Relaxed point defects in Y3BiO6 (R-3)

Each is one defect in a periodic cell, named by the atoms that it adds and removes. Nearby atoms may have rearranged, and its site needn't be the most stable one. Unless it was free, the lattice is the bulk crystal's, which may come from another functional.

One interstitial H atom (Bi4HO24Y12, net moment 1 μB), relaxed in r2SCAN with the lattice free:
41
Lattice="0.0189 -5.6229 -7.6871 -4.8338 2.779 -7.6516 0.079 -0.0521 -23.0233" pbc="T T T"
H -3.414 -2.487 -34.014
O -3.41 -1.154 -31.488
Bi 0.026 -5.572 -30.716
Y -3.263 -0.995 -29.27
O -4.109 1.167 -29.298
O -3.031 -3.097 -28.335
Y -0.778 -3.458 -28.159
O -0.743 -3.698 -25.946
Y -2.284 0.255 -25.528
O -3.706 -1.531 -25.442
O -0.991 -1.34 -24.583
Y -2.403 -3.147 -24.479
O -3.725 0.722 -23.837
O -2.715 -3.033 -22.235
Y -3.804 0.521 -21.615
O -1.59 0.205 -21.289
Bi -4.716 -2.874 -21.106
O -0.54 -4.026 -20.795
Y -1.357 -1.935 -20.57
O -3.578 -1.185 -20.013
O -1.206 -1.819 -18.374
Y -3.318 -0.959 -17.803
O -4.126 1.199 -17.64
Y -0.827 -3.438 -16.847
O -3.118 -3.052 -16.775
Bi -0.011 -0.047 -16.673
O -2.211 0.177 -16.131
O -0.699 -3.792 -14.644
Y -2.333 0.29 -13.909
O -3.739 -1.484 -13.701
O -0.968 -1.412 -13.279
Y -2.341 -3.189 -13.195
O -3.886 0.876 -12.218
Bi 0.018 -0.056 -11.561
O -2.619 -2.853 -10.915
Y -3.902 0.576 -9.997
O -1.644 0.246 -9.879
O -0.645 -3.987 -9.474
Y -1.344 -1.882 -9.064
O -1.142 -1.799 -6.867
O -2.097 0.248 -4.707

Sr in place of one Y atom (Bi6O36SrY17, charge -1), loosely relaxed in r2SCAN:
60
Lattice="4.8427 -8.3878 0 -4.8427 -8.3878 0 0 0 -11.4816" pbc="T T T"
Bi 0.003 -0.014 -11.454
O -1.231 -12.698 -10.78
O 2.035 -11.403 -10.715
O -0.875 -9.31 -10.689
O 3.058 -8.307 -10.065
Y 0.884 -7.828 -10.089
Y -2.362 -5.285 -10.061
Y 1.462 -3.683 -10.096
O -3.67 -7.089 -10.003
O 0.63 -1.587 -9.868
Bi -0.005 -11.209 -9.544
O 1.57 -5.819 -9.356
O -1.056 -6.965 -9.168
O -0.66 -3.998 -9.239
Sr -0.908 -14.565 -9.059
Y 3.338 -10.303 -9.072
Y -2.455 -8.718 -9.056
O 1.027 -13.012 -8.395
O -2.092 -11.005 -8.419
O 1.2 -9.461 -8.409
Bi 0.013 -5.586 -7.693
O 3.65 -10.046 -6.866
O -2.796 -8.57 -6.85
O -0.821 -14.904 -6.679
Y 0.934 -13.402 -6.227
Y -2.377 -10.859 -6.225
Y 1.483 -9.268 -6.234
O 0.667 -7.163 -6.079
O -1.677 -5.35 -6.05
O 1.073 -4.239 -6.08
Bi 0.002 -16.748 -5.674
O -1.037 -12.505 -5.386
O 1.718 -11.405 -5.405
O -0.637 -9.58 -5.42
Y -0.89 -3.366 -5.253
Y -1.455 -7.473 -5.244
Y 2.385 -5.902 -5.22
O 2.749 -8.202 -4.561
O -3.596 -6.687 -4.575
O 0.898 -1.94 -4.601
Bi 0.017 -11.16 -3.837
O -0.888 -3.706 -3.067
O -1.188 -7.302 -3.048
O 2.077 -5.778 -3.031
Y 2.459 -8.06 -2.373
Y -3.369 -6.495 -2.389
Y 0.901 -2.222 -2.423
O 0.651 -12.766 -2.273
O -1.697 -10.941 -2.279
O 1.046 -9.826 -2.202
Bi -0.009 -5.587 -1.928
O -0.647 -15.172 -1.553
O 3.789 -9.743 -1.615
O -3.14 -8.634 -1.622
Y -1.464 -13.05 -1.434
Y 2.379 -11.501 -1.421
Y -0.922 -8.967 -1.406
O 0.821 -7.467 -0.803
O -2.057 -5.389 -0.799
O 1.169 -3.877 -0.812

Sr in place of one Y atom (Bi6O36SrY17, charge +1), loosely relaxed in r2SCAN:
60
Lattice="4.8427 -8.3878 0 -4.8427 -8.3878 0 0 0 -11.4816" pbc="T T T"
O -1.198 -12.632 -10.756
O 1.976 -11.416 -10.691
O -0.808 -9.34 -10.66
O 3.161 -8.294 -10.263
O -3.731 -7.154 -10.222
Y 0.877 -7.785 -10.111
Y -2.331 -5.266 -10.085
Y 1.46 -3.723 -10.124
O 0.608 -1.519 -10.144
Bi 0.001 -11.206 -9.506
O 1.577 -5.819 -9.348
O -0.649 -3.959 -9.268
O -1.092 -6.965 -9.23
Sr -0.904 -14.558 -9.063
Y 3.33 -10.297 -9.096
Y -2.448 -8.723 -9.092
O -2.226 -10.951 -8.487
O 1.321 -9.342 -8.476
O 1.061 -13.121 -8.43
Bi -0.004 -5.577 -7.637
O 3.678 -10.05 -6.904
O -2.794 -8.541 -6.89
O -0.823 -14.903 -6.683
Y -2.402 -10.847 -6.259
Y 1.511 -9.239 -6.261
Y 0.952 -13.419 -6.232
O 0.666 -7.145 -6.063
O 1.064 -4.243 -6.084
O -1.662 -5.348 -6.004
Bi 0.01 -16.744 -5.686
O -0.622 -9.594 -5.465
O -1.026 -12.48 -5.402
O 1.704 -11.389 -5.429
Y -1.468 -7.499 -5.23
Y 2.411 -5.895 -5.213
Y -0.898 -3.33 -5.244
O -3.611 -6.693 -4.552
O 0.929 -1.929 -4.585
O 2.758 -8.218 -4.546
Bi 0.021 -11.143 -3.895
O -1.296 -7.417 -3.001
O 2.222 -5.822 -2.989
O -0.911 -3.551 -3.022
Y 2.452 -8.048 -2.368
Y -3.334 -6.48 -2.384
Y 0.913 -2.245 -2.423
O 0.656 -12.793 -2.266
O -1.71 -10.921 -2.251
O 1.09 -9.805 -2.174
Bi 0.001 -5.589 -2.005
O -0.596 -15.25 -1.361
Y -1.437 -13.018 -1.418
Y 2.347 -11.506 -1.409
O 3.871 -9.677 -1.402
Y -0.883 -8.998 -1.386
O -3.224 -8.628 -1.374
O 1.17 -3.974 -0.858
O 0.774 -7.398 -0.837
O -1.969 -5.354 -0.834
Bi 0 -0.001 -0.017

Sr in place of one Y atom (Bi6O36SrY17, atomic moments summing to 0.9 μB), loosely relaxed in r2SCAN:
60
Lattice="4.8427 -8.3878 0 -4.8427 -8.3878 0 0 0 -11.4816" pbc="T T T"
Bi -0.001 -0.011 -11.478
O -1.216 -12.666 -10.768
O 2.002 -11.417 -10.698
O -0.845 -9.325 -10.672
O 3.093 -8.306 -10.161
Y 0.875 -7.811 -10.097
O -3.698 -7.115 -10.107
Y -2.35 -5.278 -10.072
Y 1.459 -3.702 -10.107
O 0.617 -1.56 -10.003
Bi -0.005 -11.21 -9.52
O 1.568 -5.822 -9.351
O -1.079 -6.966 -9.187
O -0.656 -3.985 -9.245
Sr -0.914 -14.565 -9.057
Y 3.332 -10.305 -9.084
Y -2.458 -8.726 -9.074
O 1.038 -13.069 -8.41
O -2.156 -10.981 -8.446
O 1.258 -9.405 -8.438
Bi 0.004 -5.584 -7.662
O 3.663 -10.047 -6.885
O -2.802 -8.561 -6.869
O -0.823 -14.907 -6.68
Y 0.941 -13.414 -6.224
Y -2.396 -10.856 -6.234
Y 1.496 -9.256 -6.242
O 0.663 -7.158 -6.065
O 1.065 -4.245 -6.071
O -1.671 -5.352 -6.025
Bi 0.003 -16.752 -5.676
O -1.033 -12.495 -5.387
O 1.709 -11.4 -5.417
O -0.633 -9.592 -5.443
Y -1.465 -7.492 -5.238
Y 2.396 -5.903 -5.217
Y -0.896 -3.347 -5.248
O -3.604 -6.692 -4.559
O 0.909 -1.935 -4.584
O 2.75 -8.212 -4.546
Bi 0.019 -11.153 -3.861
O -1.245 -7.359 -3.025
O 2.142 -5.805 -3.01
O -0.903 -3.63 -3.043
Y 2.448 -8.057 -2.366
Y -3.354 -6.49 -2.383
Y 0.903 -2.238 -2.414
O 0.65 -12.78 -2.27
O -1.705 -10.932 -2.267
O 1.064 -9.821 -2.182
Bi -0.006 -5.589 -1.965
O -0.628 -15.206 -1.46
O 3.823 -9.715 -1.506
O -3.182 -8.633 -1.491
Y -1.457 -13.038 -1.426
Y 2.363 -11.505 -1.408
Y -0.908 -8.981 -1.392
O 0.79 -7.433 -0.815
O -2.017 -5.371 -0.814
O 1.17 -3.931 -0.83

Hg in place of one Bi atom (Bi5HgO36Y18, charge +1), loosely relaxed in r2SCAN:
60
Lattice="4.8427 -8.3878 0 -4.8427 -8.3878 0 0 0 -11.4816" pbc="T T T"
O -1.303 -12.971 -10.657
O 2.223 -11.409 -10.655
O -0.893 -9.141 -10.651
Y 0.92 -7.825 -10.06
Y -2.389 -5.251 -10.052
Y 1.496 -3.67 -10.056
O 3.119 -8.118 -9.861
O 0.654 -1.617 -9.854
O -3.739 -6.997 -9.845
Bi 0.011 -11.173 -9.629
Y -0.854 -14.6 -9.089
Y 3.409 -10.211 -9.088
Y -2.525 -8.703 -9.089
O -0.983 -6.863 -9.021
O 1.628 -5.802 -9.003
O -0.603 -4.074 -9.013
O 0.818 -12.989 -8.471
O -1.977 -10.955 -8.47
O 1.186 -9.559 -8.468
Bi 0.008 -5.584 -7.661
O -0.792 -14.943 -6.85
O 3.665 -9.992 -6.849
O -2.843 -8.6 -6.848
Y 0.884 -13.368 -6.27
Y -2.328 -10.837 -6.264
Y 1.471 -9.321 -6.262
O 0.621 -7.094 -6.308
O -1.612 -5.359 -6.317
O 1.002 -4.296 -6.304
Bi -4.833 -8.377 -5.683
O -1.078 -12.546 -5.45
O 1.734 -11.434 -5.429
O -0.633 -9.552 -5.426
Y -1.483 -7.48 -5.257
Y 2.397 -5.921 -5.261
Y -0.891 -3.342 -5.253
O 2.638 -8.143 -4.658
O 0.917 -2.024 -4.656
O -3.529 -6.576 -4.65
Bi 0.007 -11.175 -3.747
O -1.155 -7.278 -3.082
O 2.059 -5.743 -3.086
O -0.882 -3.741 -3.083
Y 2.488 -8.066 -2.386
Y -3.381 -6.493 -2.378
Y 0.911 -2.193 -2.385
O 0.647 -12.739 -2.215
O -1.671 -10.945 -2.225
O 1.034 -9.84 -2.223
Bi 0.006 -5.581 -1.932
O -0.647 -15.171 -1.651
O 3.79 -9.745 -1.666
O -3.126 -8.613 -1.637
Y -1.479 -13.108 -1.403
Y 2.425 -11.492 -1.408
Y -0.924 -8.92 -1.402
O 0.894 -7.456 -0.758
O -2.051 -5.409 -0.755
O 1.185 -3.879 -0.756
Hg -4.84 -8.383 -0.029

Hg in place of one Bi atom (Bi5HgO36Y18, atomic moments summing to 0.9 μB), loosely relaxed in r2SCAN:
60
Lattice="4.8427 -8.3878 0 -4.8427 -8.3878 0 0 0 -11.4816" pbc="T T T"
O -1.245 -12.92 -10.685
O 2.149 -11.388 -10.683
O -0.878 -9.215 -10.68
Y 0.924 -7.821 -10.063
Y -2.387 -5.256 -10.057
Y 1.491 -3.67 -10.059
O 3.128 -8.129 -9.874
O -3.754 -7.004 -9.855
O 0.658 -1.606 -9.863
Bi 0.009 -11.172 -9.596
Y -0.869 -14.59 -9.103
Y 3.409 -10.228 -9.103
Y -2.508 -8.7 -9.102
O -1.014 -6.901 -9.14
O 1.672 -5.812 -9.128
O -0.621 -4.031 -9.134
O 0.846 -13.015 -8.449
O -2.011 -10.97 -8.447
O 1.193 -9.523 -8.447
Bi 0.009 -5.583 -7.667
O -0.824 -14.913 -6.869
O 3.657 -10.031 -6.869
O -2.806 -8.588 -6.867
Y 0.894 -13.384 -6.255
Y -2.349 -10.84 -6.251
Y 1.48 -9.302 -6.251
O 0.639 -7.14 -6.187
O -1.659 -5.35 -6.194
O 1.035 -4.257 -6.182
Bi -4.834 -8.379 -5.715
O -1.063 -12.536 -5.431
O 1.723 -11.425 -5.414
O -0.634 -9.567 -5.415
Y -1.477 -7.48 -5.254
Y 2.395 -5.917 -5.258
Y -0.893 -3.345 -5.251
O 2.713 -8.162 -4.628
O -3.582 -6.633 -4.623
O 0.895 -1.947 -4.626
Bi 0.007 -11.175 -3.786
O -1.167 -7.274 -3.072
O 2.058 -5.756 -3.076
O -0.871 -3.729 -3.072
Y 2.494 -8.065 -2.375
Y -3.385 -6.498 -2.372
Y 0.908 -2.188 -2.375
O 0.65 -12.746 -2.228
O -1.679 -10.942 -2.235
O 1.042 -9.834 -2.229
Bi 0.006 -5.582 -1.93
O -0.647 -15.166 -1.64
O 3.789 -9.746 -1.649
O -3.123 -8.613 -1.627
Y -1.472 -13.094 -1.414
Y 2.41 -11.491 -1.416
Y -0.917 -8.933 -1.411
O 0.882 -7.462 -0.768
O -2.055 -5.396 -0.765
O 1.198 -3.885 -0.765
Hg -4.836 -8.379 -0.016

Hg in place of one Bi atom (Bi15HgO96Y48, charge -1), relaxed in r2SCAN:
160
Lattice="9.6854 5.5919 7.6544 -9.6854 5.5919 7.6544 0 -11.1838 7.6544" pbc="T T T"
Hg 0 0 0
Bi -0.001 -5.591 3.827
Bi -4.843 2.796 3.827
Bi 4.842 2.796 3.827
O -1.207 -1.694 4.589
O 2.07 -0.197 4.589
O -0.865 1.892 4.589
Y 2.468 -2.467 5.225
Y -3.372 -0.904 5.225
Y 0.902 3.373 5.224
O 1.054 -4.232 5.4
O -4.193 1.203 5.401
O 3.137 3.029 5.399
Bi -0.001 0.001 5.705
O -3.148 -3.03 6.068
O 4.197 -1.21 6.068
O -1.051 4.242 6.067
Y -0.91 -3.365 6.227
Y 3.368 0.896 6.227
Y -2.46 2.47 6.227
O 0.868 -1.884 6.86
O -2.067 0.19 6.86
O 1.197 1.695 6.859
Bi -4.844 -2.796 7.655
Bi 4.842 -2.795 7.655
Bi -0.001 5.592 7.654
O -1.205 -7.275 8.438
O 2.07 -5.777 8.435
O -0.874 -3.69 8.427
O -6.04 1.096 8.435
O 3.633 1.09 8.427
O -2.761 2.602 8.427
O 6.902 2.595 8.438
O -5.698 4.681 8.439
O 3.968 4.682 8.435
Y 2.462 -8.075 9.069
Y -3.375 -6.489 9.071
Y 0.904 -2.222 9.058
Y -2.378 0.328 9.058
Y 7.306 0.323 9.071
Y -8.226 1.905 9.069
Y 1.472 1.895 9.058
Y -3.934 6.168 9.071
Y 5.762 6.171 9.069
O -4.2 -4.38 9.24
O 3.141 -2.561 9.231
O -3.79 -1.44 9.231
O 5.893 -1.446 9.24
O 0.647 4.002 9.231
O -1.695 5.827 9.24
O 1.064 -9.811 9.265
O -9.029 3.984 9.265
O 7.964 5.828 9.263
Bi -0.001 -5.598 9.564
Bi -4.848 2.8 9.564
Bi 4.848 2.799 9.564
O -3.155 -8.615 9.886
O 4.199 -6.795 9.905
O -1.053 -1.348 9.896
O -7.985 -0.239 9.906
O 1.694 -0.236 9.896
O -0.643 1.586 9.896
O 9.037 1.576 9.886
O -5.884 7.04 9.886
O 3.784 7.035 9.905
Y -0.898 -9.003 10.013
Y 8.245 3.725 10.013
Y -7.348 5.279 10.013
Y 3.369 -4.694 10.068
Y -2.464 -3.117 10.065
Y -5.751 -0.571 10.068
Y 3.931 -0.575 10.065
Y -1.468 3.693 10.065
Y 2.38 5.266 10.068
O 0.871 -7.453 10.691
O -2.07 -5.389 10.697
O 1.198 -3.888 10.698
O -3.968 0.906 10.699
O 5.701 0.903 10.697
O -6.891 2.972 10.692
O 2.767 2.983 10.699
O -3.633 4.487 10.697
O 6.019 4.483 10.691
Bi -0.001 0.001 11.482
O -6.02 -4.482 12.272
O 3.632 -4.487 12.266
O -2.769 -2.982 12.264
O 6.89 -2.971 12.272
O -5.702 -0.902 12.266
O 3.967 -0.905 12.265
O -1.199 3.889 12.265
O 2.068 5.39 12.266
O -0.872 7.453 12.272
Y -2.381 -5.265 12.895
Y 1.467 -3.692 12.898
Y -3.932 0.576 12.898
Y 5.749 0.572 12.895
Y 2.463 3.117 12.898
Y -3.371 4.694 12.895
Y 7.347 -5.279 12.95
Y -8.246 -3.724 12.951
Y 0.896 9.003 12.95
O -3.785 -7.034 13.058
O 5.883 -7.039 13.078
O -9.038 -1.575 13.077
O 0.641 -1.585 13.067
O -1.695 0.237 13.067
O 7.984 0.24 13.058
O 1.052 1.349 13.067
O -4.2 6.795 13.058
O 3.154 8.616 13.077
Bi -4.849 -2.798 13.399
Bi 4.847 -2.799 13.399
Bi 0 5.599 13.399
O -7.966 -5.827 13.7
O 1.693 -5.827 13.724
O -0.649 -4.001 13.732
O 9.028 -3.983 13.699
O -5.894 1.447 13.723
O 3.788 1.44 13.732
O -3.142 2.562 13.733
O 4.198 4.381 13.723
O -1.066 9.811 13.698
Y -5.763 -6.17 13.894
Y 3.932 -6.167 13.892
Y -1.473 -1.894 13.905
Y 8.224 -1.905 13.894
Y -7.307 -0.322 13.892
Y 2.376 -0.327 13.905
Y -0.905 2.222 13.905
Y 3.374 6.49 13.892
Y -2.463 8.076 13.894
O -3.969 -4.682 14.528
O 5.697 -4.68 14.524
O -6.903 -2.594 14.525
O 2.76 -2.602 14.536
O -3.634 -1.089 14.536
O 6.038 -1.095 14.528
O 0.873 3.691 14.537
O -2.071 5.778 14.528
O 1.204 7.276 14.525
O -1.198 -1.694 16.104
O 2.066 -0.19 16.103
O -0.869 1.884 16.104
Y 2.459 -2.47 16.736
Y -3.369 -0.895 16.736
Y 0.908 3.366 16.736
O 1.05 -4.241 16.895
O -4.198 1.211 16.895
O 3.147 3.03 16.896
Bi -0.001 0 17.258
O -3.138 -3.029 17.564
O 4.192 -1.202 17.563
O -1.056 4.232 17.563
Y -0.903 -3.372 17.739
Y 3.371 0.905 17.739
Y -2.469 2.468 17.738
O 0.864 -1.892 18.374
O -2.071 0.198 18.374
O 1.205 1.695 18.374

Pd in place of one Bi atom (Bi5O36PdY18, charge +1), loosely relaxed in r2SCAN:
60
Lattice="4.8427 -8.3878 0 -4.8427 -8.3878 0 0 0 -11.4816" pbc="T T T"
O -1.174 -12.76 -10.653
O 1.953 -11.416 -10.654
O -0.781 -9.383 -10.652
O 3.264 -8.172 -10.199
O -3.869 -7.13 -10.202
O 0.601 -1.475 -10.2
Y 0.906 -7.782 -10.107
Y -2.346 -5.287 -10.102
Y 1.439 -3.715 -10.104
Bi 0.001 -11.185 -9.467
O -1.084 -6.958 -9.281
O 1.727 -5.854 -9.284
O -0.64 -3.971 -9.278
Y -0.878 -14.59 -9.167
Y 3.387 -10.243 -9.168
Y -2.51 -8.718 -9.17
O 0.923 -13.266 -8.494
O -2.266 -10.939 -8.496
O 1.344 -9.347 -8.491
Bi 0.002 -5.594 -7.612
O -0.892 -14.916 -6.917
O 3.672 -10.092 -6.915
O -2.786 -8.553 -6.919
Y 0.915 -13.448 -6.263
Y -2.418 -10.851 -6.261
Y 1.501 -9.261 -6.26
O -1.679 -5.363 -6.055
O 0.641 -7.159 -6.045
O 1.035 -4.255 -6.043
Bi -0.001 0 -5.741
O -1.036 -12.524 -5.44
O 1.678 -11.415 -5.428
O -0.642 -9.619 -5.437
Y -1.502 -7.516 -5.224
Y 2.417 -5.928 -5.222
Y -0.916 -3.331 -5.219
O 2.784 -8.226 -4.563
O -3.672 -6.686 -4.566
O 0.891 -1.862 -4.567
Bi -0.004 -11.186 -3.87
O -1.345 -7.431 -2.992
O 2.265 -5.84 -2.988
O -0.923 -3.513 -2.989
Y 2.508 -8.061 -2.311
Y -3.388 -6.536 -2.313
Y 0.877 -2.189 -2.316
O 0.638 -12.808 -2.204
O -1.728 -10.924 -2.198
O 1.083 -9.821 -2.201
Bi -0.001 -5.593 -2.015
Y -1.442 -13.064 -1.379
Y 2.346 -11.492 -1.381
Y -0.907 -8.996 -1.375
O -0.602 -15.303 -1.283
O 3.868 -9.648 -1.281
O -3.265 -8.607 -1.283
O 0.779 -7.396 -0.83
O -1.953 -5.363 -0.829
O 1.173 -4.017 -0.829
Pd -0.001 -0.001 -0.001

Pd in place of one Bi atom (Bi5O36PdY18, charge -3), loosely relaxed in r2SCAN:
60
Lattice="4.8427 -8.3878 0 -4.8427 -8.3878 0 0 0 -11.4816" pbc="T T T"
Bi 0.017 -16.718 -11.456
O -1.184 -12.853 -10.739
O 1.994 -11.404 -10.734
O -0.851 -9.272 -10.72
Y 0.913 -7.779 -10.089
Y -2.381 -5.268 -10.092
Y 1.467 -3.689 -10.12
O 0.666 -1.563 -9.961
O 3.147 -8.131 -9.909
O -3.778 -7.012 -9.829
Bi -0.005 -11.174 -9.564
O -0.643 -3.99 -9.422
O -1.035 -6.918 -9.286
O 1.705 -5.806 -9.312
Y -0.916 -14.529 -9.052
Y 3.374 -10.293 -9.139
Y -2.449 -8.689 -9.062
O 0.893 -13.027 -8.466
O -2.106 -11.017 -8.485
O 1.19 -9.448 -8.494
Bi -0.005 -5.527 -7.661
O 3.526 -10.316 -7.028
O -0.97 -14.686 -6.938
O -2.592 -8.585 -6.949
Y -2.383 -10.759 -6.269
Y 1.584 -9.276 -6.28
Y 0.862 -13.477 -6.232
O 0.622 -7.133 -6.227
O -1.687 -5.327 -6.17
O 1.057 -4.205 -6.108
O -1.049 -12.476 -5.367
O 1.669 -11.431 -5.357
O -0.56 -9.576 -5.446
Y -1.563 -7.483 -5.336
Y 2.406 -5.905 -5.315
Y -0.89 -3.269 -5.28
Pd 4.39 -8.954 -4.589
O 2.537 -8.059 -4.62
O -3.532 -6.522 -4.607
O 1.113 -1.941 -4.557
Bi -0.001 -11.137 -3.881
O -1.194 -7.335 -3.084
O 2.074 -5.744 -3.056
O -0.861 -3.694 -3.035
Y -3.401 -6.513 -2.485
Y 2.524 -8.087 -2.428
Y 0.882 -2.159 -2.404
O 0.637 -12.769 -2.271
O -1.709 -10.917 -2.176
O 1.093 -9.82 -2.213
Bi 0.007 -5.594 -1.978
O -0.661 -15.161 -1.585
Y -1.468 -13.055 -1.452
O -3.121 -8.597 -1.527
Y 2.37 -11.525 -1.439
O 3.787 -9.78 -1.359
Y -0.889 -8.952 -1.432
O 0.885 -7.456 -0.802
O -2.08 -5.408 -0.807
O 1.192 -3.928 -0.818

Pd in place of one Bi atom (Bi5O36PdY18, charge -2, atomic moments summing to 1 μB), loosely relaxed in r2SCAN:
60
Lattice="4.8427 -8.3878 0 -4.8427 -8.3878 0 0 0 -11.4816" pbc="T T T"
O -1.185 -12.857 -10.708
O 2.088 -11.357 -10.727
O -0.879 -9.255 -10.694
Y 0.952 -7.802 -10.09
Y 1.482 -3.643 -10.067
Y -2.366 -5.244 -10.028
O 3.174 -8.114 -9.939
O 0.68 -1.555 -9.928
Bi 0.014 -11.155 -9.557
O -3.699 -6.904 -9.602
O -0.982 -6.91 -9.267
Y 3.435 -10.199 -9.182
O 1.703 -5.801 -9.245
O -0.615 -3.971 -9.235
Y -0.866 -14.593 -9.147
Y -2.519 -8.653 -9.143
O 0.875 -12.912 -8.386
O -2.052 -10.997 -8.424
O 1.22 -9.451 -8.448
Bi 0.021 -5.587 -7.689
O -0.862 -14.884 -6.885
O 3.648 -10.071 -6.907
O -2.761 -8.591 -6.861
Y 0.9 -13.397 -6.242
Y -2.375 -10.858 -6.241
Y 1.479 -9.299 -6.247
O 0.643 -7.18 -6.086
O -1.71 -5.367 -6.092
O 1.055 -4.234 -6.067
Bi -0.001 -0.001 -5.742
O -1.056 -12.544 -5.415
O 1.709 -11.411 -5.39
O -0.644 -9.598 -5.398
Y -1.48 -7.48 -5.235
Y 2.374 -5.92 -5.241
Y -0.901 -3.381 -5.241
O 2.76 -8.186 -4.621
O -3.649 -6.707 -4.576
O 0.861 -1.894 -4.597
Bi -0.022 -11.192 -3.794
O 2.051 -5.781 -3.058
O -0.876 -3.866 -3.097
O -1.221 -7.327 -3.035
Y 2.517 -8.126 -2.34
Y -3.436 -6.579 -2.301
Y 0.865 -2.185 -2.336
O 0.614 -12.807 -2.248
O -1.704 -10.977 -2.238
O 0.981 -9.868 -2.216
O 3.698 -9.874 -1.881
Bi -0.015 -5.624 -1.926
O -0.681 -15.224 -1.554
Y 2.365 -11.534 -1.454
O -3.175 -8.665 -1.543
Y -1.483 -13.135 -1.416
Y -0.953 -8.977 -1.393
O 0.878 -7.523 -0.788
O -2.089 -5.421 -0.756
O 1.184 -3.923 -0.774
Pd -0.001 -0.002 -0.001

Pd in place of one Bi atom (Bi5O36PdY18, atomic moments summing to 1 μB), loosely relaxed in r2SCAN:
60
Lattice="4.8427 -8.3878 0 -4.8427 -8.3878 0 0 0 -11.4816" pbc="T T T"
O -1.17 -12.77 -10.669
O 1.986 -11.394 -10.674
O -0.806 -9.33 -10.662
O 3.259 -8.147 -10.155
O 0.625 -1.481 -10.163
Y 0.934 -7.782 -10.108
Y -2.354 -5.271 -10.074
Y 1.458 -3.682 -10.099
O -3.777 -7.019 -9.986
Bi 0.008 -11.165 -9.488
O -1.031 -6.933 -9.259
O 1.734 -5.836 -9.278
O -0.618 -3.956 -9.257
Y -0.85 -14.575 -9.162
Y 3.405 -10.221 -9.178
Y -2.507 -8.675 -9.167
O -2.225 -10.942 -8.475
O 1.329 -9.365 -8.48
O 0.901 -13.123 -8.445
Bi 0.025 -5.59 -7.641
O -0.872 -14.908 -6.913
O 3.67 -10.085 -6.92
O -2.78 -8.554 -6.902
Y -2.411 -10.849 -6.254
Y 0.909 -13.426 -6.244
Y 1.497 -9.273 -6.25
O 0.644 -7.166 -6.052
O -1.688 -5.368 -6.077
O 1.046 -4.249 -6.035
Bi 0 -0.001 -5.741
O -1.048 -12.529 -5.448
O 1.687 -11.411 -5.406
O -0.645 -9.613 -5.43
Y -1.498 -7.506 -5.233
Y 2.41 -5.928 -5.228
Y -0.911 -3.353 -5.238
O 2.779 -8.224 -4.581
O -3.671 -6.693 -4.562
O 0.871 -1.87 -4.569
Bi -0.026 -11.188 -3.842
O -1.33 -7.413 -3.003
O 2.224 -5.837 -3.008
O -0.902 -3.656 -3.037
Y 2.505 -8.103 -2.316
Y -3.406 -6.558 -2.304
Y 0.849 -2.204 -2.32
O 0.616 -12.823 -2.225
O -1.735 -10.943 -2.205
O 1.03 -9.846 -2.224
Bi -0.009 -5.613 -1.995
O 3.776 -9.76 -1.497
Y -1.459 -13.097 -1.383
Y 2.353 -11.507 -1.409
Y -0.935 -8.997 -1.374
O -0.626 -15.297 -1.319
O -3.26 -8.632 -1.328
O 0.805 -7.449 -0.821
O -1.986 -5.384 -0.809
O 1.168 -4.009 -0.814
Pd -0.001 -0.002 0

Pd in place of one Bi atom (Bi5O36PdY18, charge -1), loosely relaxed in r2SCAN:
60
Lattice="4.8427 -8.3878 0 -4.8427 -8.3878 0 0 0 -11.4816" pbc="T T T"
O -1.192 -12.824 -10.707
O 2.09 -11.368 -10.685
O -0.857 -9.312 -10.687
Y 0.9 -7.822 -10.08
Y -2.358 -5.277 -10.059
Y 1.467 -3.703 -10.047
O 3.135 -8.163 -9.916
O -3.798 -7.036 -9.899
O 0.636 -1.596 -9.916
Bi 0.018 -11.17 -9.532
O 1.65 -5.831 -9.309
O -1.089 -6.994 -9.237
Y -0.932 -14.531 -9.097
O -0.649 -3.998 -9.14
Y 3.413 -10.253 -8.997
Y -2.526 -8.711 -9.018
O 0.931 -13.064 -8.467
O -2.083 -10.955 -8.444
O 1.272 -9.478 -8.393
Bi -0.006 -5.644 -7.607
O -1.026 -14.561 -6.997
O 3.798 -9.944 -6.779
O -3 -8.618 -6.8
Y 0.843 -13.452 -6.273
Y -2.446 -10.854 -6.205
Y 1.57 -9.237 -6.209
O 1.038 -4.279 -6.179
O 0.658 -7.19 -5.974
O -1.724 -5.389 -6.049
Pd 0 -0.001 -5.74
O -0.656 -9.586 -5.51
O 1.723 -11.388 -5.43
O -1.038 -12.497 -5.3
Y -1.569 -7.539 -5.27
Y 2.447 -5.923 -5.277
Y -0.844 -3.323 -5.21
O 3.001 -8.158 -4.68
O -3.797 -6.832 -4.703
O 1.028 -2.217 -4.482
Bi 0.006 -11.13 -3.874
O -1.27 -7.3 -3.089
O 2.084 -5.82 -3.037
O -0.927 -3.712 -3.016
Y 2.526 -8.065 -2.463
Y -3.41 -6.523 -2.484
Y 0.933 -2.246 -2.379
O 0.651 -12.777 -2.344
O -1.65 -10.945 -2.17
O 1.089 -9.782 -2.241
Bi -0.017 -5.607 -1.948
O -0.635 -15.18 -1.566
O 3.799 -9.739 -1.583
O -3.135 -8.613 -1.564
Y -1.465 -13.073 -1.434
Y 2.362 -11.5 -1.424
Y -0.901 -8.953 -1.399
O 0.859 -7.465 -0.793
O -2.089 -5.408 -0.797
O 1.193 -3.956 -0.773
Bi 0.001 0 0
